Relaxed surfaces of Re7CN2 (P-6m2)

Miller indices refer to the conventional cell with roughly a = 2.8 Å, c = 16.9 Å. A slab's termination, or an adsorbate's site, needn't be the most stable one. Unless it was free, the lattice is the bulk crystal's, which may come from another functional.

A (0001) slab with N2Re3 beyond the crystal's formula (CN4Re10), relaxed in PBEsol:
15
Lattice="2.8233 0 0 -1.4117 2.4451 0 0 0 38.4191" pbc="T T F"
N 0 1.63 7.466
Re 1.412 0.815 8.561
Re 0 1.63 10.808
Re 1.412 0.815 12.925
N 0 1.63 14.3
Re 1.412 0.815 15.728
Re 0 1.63 17.822
C 1.412 0.815 19.21
Re 0 1.63 20.597
Re 1.412 0.815 22.691
N 0 1.63 24.119
Re 1.412 0.815 25.494
Re 0 1.63 27.611
Re 1.412 0.815 29.858
N 0 1.63 30.953

A (0001) slab with CN2Re4 beyond the crystal's formula (C2N4Re11), relaxed in PBEsol:
17
Lattice="2.8233 0 0 -1.4117 2.4451 0 0 0 41.2189" pbc="T T F"
N 0 1.63 7.454
Re 1.412 0.815 8.579
Re 0 1.63 10.78
C 1.412 0.815 12.156
Re 0 1.63 13.571
Re 1.412 0.815 15.662
N 0 1.63 17.078
Re 1.412 0.815 18.466
Re 0 1.63 20.609
Re 1.412 0.815 22.753
N 0 1.63 24.141
Re 1.412 0.815 25.557
Re 0 1.63 27.648
C 1.412 0.815 29.063
Re 0 1.63 30.439
Re 1.412 0.815 32.64
N 0 1.63 33.765

A (0001) slab with N2Re6 beyond the crystal's formula (C2N6Re20), relaxed in PBEsol:
28
Lattice="2.8233 0 0 0 4.8901 0 0 0 38.4191" pbc="T T F"
N 1.412 4.191 7.575
Re 0 3.24 8.574
Re 1.412 0.867 8.674
Re 0 1.582 10.818
Re 1.412 4.094 10.763
Re 1.412 0.798 12.929
Re 0 3.252 12.915
N 0 1.62 14.313
N 1.412 4.062 14.282
Re 1.412 0.801 15.73
Re 0 3.251 15.726
Re 0 1.617 17.823
Re 1.412 4.062 17.822
C 1.412 0.8 19.21
C 0 3.247 19.21
Re 0 1.617 20.596
Re 1.412 4.062 20.597
Re 1.412 0.801 22.689
Re 0 3.251 22.693
N 0 1.62 24.107
N 1.412 4.062 24.137
Re 1.412 0.798 25.49
Re 0 3.252 25.504
Re 0 1.582 27.601
Re 1.412 4.094 27.656
Re 1.412 0.867 29.745
Re 0 3.24 29.845
N 1.412 4.191 30.844
